Relaxed surfaces of Ta2GaC (P63/mmc)

Miller indices refer to the conventional cell with roughly a = 3.1 Å, c = 13.6 Å. A slab's termination, or an adsorbate's site, needn't be the most stable one. Unless it was free, the lattice is the bulk crystal's, which may come from another functional.

A (10-11) slab (8 C, 8 Ga and 16 Ta atoms), relaxed in RPBE with the first 15 atoms held:
32
Lattice="3.1377 0 0 1.5689 14.0036 0 0 0 26.4689" pbc="T T F"
Ta 3.138 7.247 11.022
C 1.569 12.949 11.226
Ta 1.569 4.648 11.431
Ta 3.138 11.562 11.875
Ga 1.569 9.228 12.337
C 3.138 5.684 12.559
Ga 1.569 2.139 12.781
Ta 1.569 13.809 13.243
Ta 1.569 6.719 13.687
C 3.138 12.422 13.892
Ta 3.138 4.121 14.097
Ta 1.569 11.034 14.541
Ga 3.138 8.701 15.003
C 1.569 5.156 15.225
Ga 3.138 1.611 15.447
Ga 1.569 3.192 7.573
Ta 3.138 0.869 8.119
C 3.138 13.421 8.418
Ta 3.138 5.129 8.963
Ta 1.569 12.162 9.223
Ga 3.138 9.738 9.638
C 1.569 6.325 9.821
Ga 3.138 2.659 10.171
Ta 1.569 0.326 10.603
Ta 3.137 13.248 15.872
Ta 3.138 6.22 16.351
Ta 1.569 3.65 16.733
C 1.569 11.996 16.698
Ta 3.138 10.557 17.023
Ga 1.569 8.326 17.824
C 3.138 4.512 17.962
Ta 1.569 5.718 18.754

A (10-11) slab (8 C, 8 Ga and 16 Ta atoms), relaxed in RPBE with the first 17 atoms held:
32
Lattice="3.1377 0 0 1.5689 14.0036 0 0 0 26.4689" pbc="T T F"
Ga 1.569 3.192 6.323
Ta 3.138 0.869 6.869
C 3.138 13.421 7.168
Ta 3.138 5.129 7.713
Ta 1.569 12.162 7.973
Ga 3.138 9.738 8.388
C 1.569 6.325 8.571
Ga 3.138 2.659 8.921
Ta 1.569 0.326 9.353
Ta 3.138 7.247 9.772
C 1.569 12.949 9.976
Ta 1.569 4.648 10.181
Ta 3.138 11.562 10.625
Ga 1.569 9.228 11.087
C 3.138 5.684 11.309
Ga 1.569 2.139 11.531
Ta 1.569 13.809 11.993
Ta 1.569 6.695 12.442
C 3.138 12.421 12.628
Ta 3.138 4.103 12.829
Ta 1.569 11.025 13.28
Ga 3.138 8.652 13.776
C 1.569 5.139 13.96
Ga 3.138 1.564 14.368
Ta 3.137 13.209 14.629
Ta 3.138 6.197 15.097
C 1.569 11.953 15.449
Ta 1.569 3.652 15.495
Ta 3.138 10.52 15.765
Ga 1.569 8.301 16.589
C 3.138 4.516 16.725
Ta 1.569 5.712 17.521

A (10-11) slab (8 C, 8 Ga and 16 Ta atoms), relaxed in RPBE with the first 16 atoms held:
32
Lattice="3.1377 0 0 1.5689 14.0036 0 0 0 26.4689" pbc="T T F"
Ta 1.569 5.718 6.465
C 3.138 4.512 7.257
Ga 1.569 8.326 7.395
Ta 3.138 10.557 8.196
Ta 1.569 3.65 8.486
C 1.569 11.996 8.521
Ta 3.138 6.22 8.868
Ta 3.137 13.248 9.347
Ga 3.138 1.611 9.772
C 1.569 5.156 9.994
Ga 3.138 8.701 10.216
Ta 1.569 11.034 10.678
Ta 3.138 4.121 11.122
C 3.138 12.422 11.327
Ta 1.569 6.719 11.531
Ta 1.569 13.809 11.976
Ga 1.569 2.133 12.43
C 3.138 5.723 12.667
Ga 1.568 9.199 12.964
Ta 3.138 11.553 13.298
Ta 1.569 4.641 13.742
C 1.569 12.908 13.964
Ta 3.137 7.18 14.337
Ta 1.568 0.294 14.592
Ga 3.138 2.622 15.001
C 1.568 6.222 15.475
Ga 3.138 9.718 15.574
Ta 1.569 12.135 15.97
Ta 3.137 5.005 16.287
C 3.137 13.391 16.774
Ta 3.137 0.839 17.075
Ga 1.568 3.116 17.688

A (10-11) slab with H added as an adsorbate (16 C, 16 Ga, 1 H and 32 Ta atoms), relaxed in RPBE with the first 34 atoms held:
65
Lattice="6.2755 0 0 1.5689 14.0036 0 0 0 26.4689" pbc="T T F"
Ga 1.569 3.192 6.323
Ga 4.706 3.192 6.323
Ta 3.138 0.869 6.869
Ta 6.275 0.869 6.869
C 3.138 13.421 7.168
C 6.275 13.421 7.168
Ta 3.138 5.129 7.713
Ta 6.275 5.129 7.713
Ta 1.569 12.162 7.973
Ta 4.707 12.162 7.973
Ga 3.138 9.738 8.388
Ga 6.276 9.738 8.388
C 1.569 6.325 8.571
C 4.706 6.325 8.571
Ga 3.138 2.659 8.921
Ga 6.275 2.659 8.921
Ta 1.569 0.326 9.353
Ta 4.707 0.326 9.353
Ta 3.138 7.247 9.772
Ta 6.275 7.247 9.772
C 1.569 12.949 9.976
C 4.707 12.949 9.976
Ta 1.569 4.648 10.181
Ta 4.707 4.648 10.181
Ta 3.138 11.562 10.625
Ta 6.275 11.562 10.625
Ga 1.569 9.228 11.087
Ga 4.707 9.228 11.087
C 3.138 5.684 11.309
C 6.275 5.684 11.309
Ga 1.569 2.139 11.531
Ga 4.707 2.139 11.531
Ta 1.569 13.809 11.993
Ta 4.707 13.809 11.993
Ta 1.568 6.689 12.447
Ta 4.708 6.689 12.447
C 3.137 12.421 12.628
C 6.275 12.42 12.627
Ta 3.138 4.106 12.832
Ta 6.276 4.099 12.827
Ta 1.567 11.028 13.28
Ta 4.705 11.026 13.28
Ga 3.137 8.654 13.757
Ga 6.274 8.653 13.767
C 1.571 5.138 13.964
C 4.705 5.137 13.964
Ga 3.134 1.566 14.361
Ga 6.276 1.56 14.369
Ta 3.138 13.207 14.627
Ta 6.274 13.208 14.627
Ta 3.138 6.2 15.126
Ta 6.275 6.199 15.083
Ta 1.55 3.651 15.493
Ta 4.722 3.65 15.492
C 1.57 11.952 15.452
C 4.709 11.953 15.454
Ta 3.141 10.517 15.755
Ta 6.278 10.521 15.762
Ga 1.546 8.295 16.554
Ga 4.735 8.295 16.559
C 3.136 4.458 16.707
C 6.272 4.545 16.716
Ta 1.627 5.696 17.531
Ta 4.642 5.696 17.532
H 3.134 6.084 18.783
